Relaxed surfaces of TaTi3N4 (R-3m)

Miller indices refer to the conventional cell with roughly a = 3.0 Å, c = 29.6 Å. A slab's termination, or an adsorbate's site, needn't be the most stable one. Unless it was free, the lattice is the bulk crystal's, which may come from another functional.

A (01-18) slab (20 N, 5 Ta and 15 Ti atoms), relaxed in r2SCAN:
40
Lattice="3.0176 0 0 0 12.1246 0 0 0 23.5395" pbc="T T F"
N 0 3.08 7.231
N 0 6.158 7.41
N 0 0.053 7.47
N 0 9.166 7.473
Ti 1.509 1.575 7.604
Ta 1.509 4.599 7.604
Ti 1.509 7.683 7.639
Ti 1.509 10.676 7.649
Ta 0 3.141 9.54
Ti 0 0.036 9.623
N 1.509 1.546 9.616
Ti 0 6.188 9.639
N 1.509 7.676 9.644
Ti 0 9.169 9.645
N 1.509 10.673 9.633
N 1.509 4.707 9.685
N 0 3.173 11.75
Ti 1.509 10.653 11.699
N 0 0.047 11.79
Ta 1.509 1.61 11.77
Ti 1.509 4.692 11.84
N 0 6.174 11.77
Ti 1.509 7.672 11.77
N 0 9.171 11.77
N 1.509 1.674 13.924
Ti 0 3.184 13.916
N 1.509 4.672 13.907
Ti 0 6.175 13.894
N 1.509 7.669 13.896
Ti 0 9.157 13.9
N 1.509 10.638 13.855
Ta 0 0.079 13.999
Ti 1.509 1.645 15.935
Ti 1.509 4.669 15.89
Ti 1.509 7.662 15.901
Ta 1.509 10.746 15.936
N 0 3.167 16.069
N 0 6.179 16.066
N 0 9.186 16.13
N 0 0.14 16.309

A (0 1 -1 11) slab (24 N, 6 Ta and 18 Ti atoms), relaxed in r2SCAN with the first 18 atoms held:
48
Lattice="3.0176 0 0 1.5088 13.7934 0 0 0 25.9571" pbc="T T F"
N 1.509 10.983 10.988
Ti 3.018 12.466 11.21
N 3.018 0.145 11.42
Ti 1.509 1.628 11.641
N 3.018 3.11 11.862
Ti 1.509 4.583 12.073
N 3.018 6.066 12.295
Ta 1.509 7.617 12.581
N 3.018 9.168 12.868
Ti 1.509 10.651 13.089
N 3.018 12.123 13.3
Ti 1.509 13.606 13.521
N 1.509 1.295 13.742
Ti 3.018 2.767 13.953
N 1.509 4.251 14.174
Ta 3.018 5.801 14.461
N 1.509 7.352 14.748
Ti 3.018 8.835 14.969
Ti 1.509 2.486 7.65
N 3.018 3.821 7.642
Ti 1.509 5.291 8.046
N 3.018 6.781 8.095
N 3.018 9.761 8.379
Ti 1.509 8.222 8.473
Ta 1.509 11.218 8.947
N 3.018 12.746 8.972
Ti 3.018 0.352 9.333
N 1.509 1.941 9.523
Ti 3.018 3.44 9.817
N 1.509 4.942 10.006
Ti 3.018 6.409 10.227
N 1.509 7.876 10.45
Ta 3.018 9.436 10.656
N 1.509 10.297 15.153
Ti 3.018 11.763 15.365
N 1.509 13.231 15.602
Ti 1.509 0.898 15.805
N 3.018 2.46 16.069
Ta 1.509 4.137 16.415
N 3.018 5.583 16.743
Ti 1.509 7.039 16.705
N 3.018 8.498 17.084
Ti 1.509 9.993 17.131
N 3.018 11.406 17.517
Ti 1.509 12.878 17.571
N 1.509 0.492 18.047
Ta 3.018 2.035 18.018
N 1.509 3.324 18.328

A (01-15) slab (40 N, 10 Ta and 30 Ti atoms), relaxed in r2SCAN:
80
Lattice="6.0352 0 0 1.5088 10.8356 0 0 0 26.8645" pbc="T T F"
Ta 1.517 10.419 7.577
N 2.988 9.164 7.668
N 6.08 9.16 7.669
Ti 4.537 7.884 8.171
Ti 1.514 7.668 8.259
N 3.028 6.335 8.36
N 6.033 6.334 8.358
Ti 1.502 4.916 8.841
Ti 4.534 4.976 8.827
N 3.021 3.474 8.926
N 6.033 3.479 8.963
Ti 1.551 2.087 9.326
Ti 4.488 2.102 9.326
N 6.039 0.525 9.381
N 3.018 0.6 9.431
Ta 3.137 9.869 9.767
Ta 5.913 9.887 9.757
N 4.546 8.223 10.117
N 1.496 8.281 10.116
Ti 3.016 6.8 10.521
Ti 6.049 6.758 10.524
N 1.52 5.315 10.776
N 4.524 5.324 10.776
Ti 6.038 3.84 11.096
Ti 3.021 3.863 11.084
N 1.506 2.386 11.329
N 4.526 2.381 11.334
Ti 6.029 0.913 11.518
Ti 3.006 0.94 11.633
N 6.033 10.236 11.912
N 3.016 10.35 11.914
Ta 1.61 8.725 12.187
Ta 4.43 8.746 12.186
N 3.037 7.138 12.599
N 6.03 7.255 12.586
Ti 1.523 5.692 12.816
Ti 4.521 5.687 12.82
N 3.019 4.266 13.194
N 6.035 4.268 13.152
Ti 1.509 2.792 13.432
Ti 4.526 2.792 13.432
N 3.018 1.315 13.713
N 6.034 1.317 13.671
Ti 3.004 10.727 14.049
Ti 6.041 10.732 14.044
N 4.531 9.164 14.278
N 1.489 9.281 14.265
Ta 2.916 7.694 14.678
Ta 6.131 7.673 14.678
N 1.51 6.069 14.951
N 4.529 6.183 14.952
Ti 6.047 4.643 15.232
Ti 3.024 4.67 15.347
N 1.512 3.197 15.536
N 4.527 3.202 15.53
Ti 3.015 1.743 15.769
Ti 6.032 1.721 15.781
N 1.498 0.268 16.089
N 4.529 0.259 16.089
Ti 1.511 9.619 16.344
Ti 4.513 9.661 16.34
N 3.03 8.138 16.749
N 6.015 8.196 16.747
Ta 1.389 6.55 17.097
Ta 4.648 6.532 17.107
N 6.034 4.983 17.434
Ti 1.467 3.496 17.539
Ti 4.565 3.482 17.538
N 3.014 5.058 17.484
N 3.02 2.104 17.901
N 6.032 2.11 17.939
Ti 4.519 0.607 18.037
Ti 1.516 0.667 18.024
N 1.499 10.084 18.505
N 4.529 10.085 18.506
Ti 3.013 8.75 18.605
Ti 6.025 8.535 18.693
N 1.538 7.255 19.196
N 4.482 7.259 19.196
Ta 3.01 6 19.288
